Relaxed surfaces of NbO2 (I41/a)

Miller indices refer to the conventional cell with roughly a = 9.7 Å, c = 6.0 Å. A slab's termination, or an adsorbate's site, needn't be the most stable one. Unless it was free, the lattice is the bulk crystal's, which may come from another functional.

A (110) slab (16 Nb and 32 O atoms), relaxed in r2SCAN:
48
Lattice="5.9907 0 0 2.9954 6.851 0 0 0 28.1297" pbc="T T F"
O 4.471 3.405 7.497
O 7.426 3.443 7.504
Nb 2.933 3.559 8.604
O 6.023 1.291 8.71
O 2.976 1.44 8.682
Nb 5.911 3.277 8.719
O 5.981 5.399 8.706
O 3.022 5.549 8.706
Nb 7.342 6.848 9.036
Nb 4.626 6.843 9.198
O 4.467 3.394 10.131
O 7.488 3.444 10.114
O 4.519 0.006 10.891
O 1.511 0.012 11.02
Nb 1.676 3.453 12.126
O 6.045 2.062 12.234
O 5.972 4.804 12.231
O 2.937 1.89 12.262
Nb 4.387 3.414 12.279
O 3.1 4.971 12.253
Nb 5.853 0.111 12.488
Nb 6.168 6.759 12.493
O 1.493 0.03 13.872
O 7.49 6.805 14.014
O 7.49 3.472 14.115
O 4.488 3.396 14.258
Nb 2.858 3.315 15.641
Nb 6.168 3.517 15.636
Nb 1.391 0.011 15.851
O 3.05 1.363 15.896
O 5.933 1.536 15.867
O 3.1 5.306 15.876
O 5.972 5.473 15.898
Nb 7.667 6.824 16.004
O 4.507 3.414 17.109
O 1.523 3.42 17.238
O 1.472 0.032 17.999
O 7.488 6.833 18.016
Nb 4.626 3.433 18.932
Nb 7.342 3.428 19.093
Nb 2.916 0.149 19.411
O 5.972 1.985 19.448
O 3.028 2.135 19.42
O 3.022 4.727 19.424
O 5.981 4.878 19.424
Nb 8.924 6.718 19.526
O 1.475 0.021 20.632
O 7.426 6.834 20.625

A (100) slab (24 Nb and 48 O atoms), relaxed in r2SCAN with the first 32 atoms held:
72
Lattice="5.9907 0 0 0 9.6888 0 0 0 29.0641" pbc="T T F"
O 4.446 3.417 11.829
O 1.544 8.262 11.829
O 1.577 3.482 11.985
O 4.414 8.326 11.985
O 5.912 1.113 12.234
O 0.079 5.958 12.234
O 3.042 0.957 12.299
O 2.949 5.802 12.299
Nb 4.653 4.769 13.182
Nb 1.338 9.614 13.182
Nb 4.653 0.075 13.406
Nb 1.338 4.919 13.406
O 3.042 3.887 14.289
O 2.949 8.731 14.289
O 5.912 3.731 14.354
O 0.079 8.575 14.354
O 1.577 1.363 14.603
O 4.414 6.207 14.603
O 4.446 1.427 14.759
O 1.544 6.271 14.759
Nb 2.835 2.534 15.641
Nb 3.155 7.378 15.641
Nb 0.16 2.311 15.791
Nb 5.831 7.155 15.791
O 4.54 3.417 16.674
O 1.451 8.262 16.674
O 1.419 3.482 16.83
O 4.572 8.326 16.83
O 5.944 0.957 17.143
O 3.074 1.113 17.079
O 0.047 5.802 17.143
O 2.916 5.958 17.079
O 3.097 0.257 7.355
O 5.93 0.329 7.405
O 2.894 5.102 7.355
O 0.061 5.173 7.405
Nb 4.467 4.812 8.326
Nb 1.523 9.656 8.326
Nb 1.505 4.585 8.769
Nb 4.485 9.429 8.769
O 5.823 3.534 9.193
O 0.168 8.378 9.193
O 3.198 3.556 9.303
O 2.793 8.4 9.303
O 1.5 1.256 9.707
O 4.491 6.101 9.707
O 4.524 1.176 9.889
O 1.466 6.02 9.889
Nb 0.206 2.449 10.82
Nb 5.784 7.294 10.82
Nb 2.83 2.339 10.924
Nb 3.161 7.183 10.924
Nb 4.31 4.775 18.067
Nb 1.681 9.62 18.067
Nb 4.313 0.023 18.206
Nb 1.678 4.867 18.206
O 3.02 3.511 19.166
O 5.963 3.773 19.16
O 2.97 8.356 19.166
O 0.027 8.618 19.16
O 1.236 1.266 19.545
O 4.755 6.11 19.545
O 4.65 1.093 19.897
O 1.34 5.937 19.897
Nb 2.94 2.052 20.303
Nb 3.051 6.896 20.303
Nb 5.97 2.53 20.539
Nb 0.021 7.375 20.539
O 4.41 2.897 21.499
O 1.581 7.741 21.499
O 1.527 2.671 21.61
O 4.463 7.515 21.61
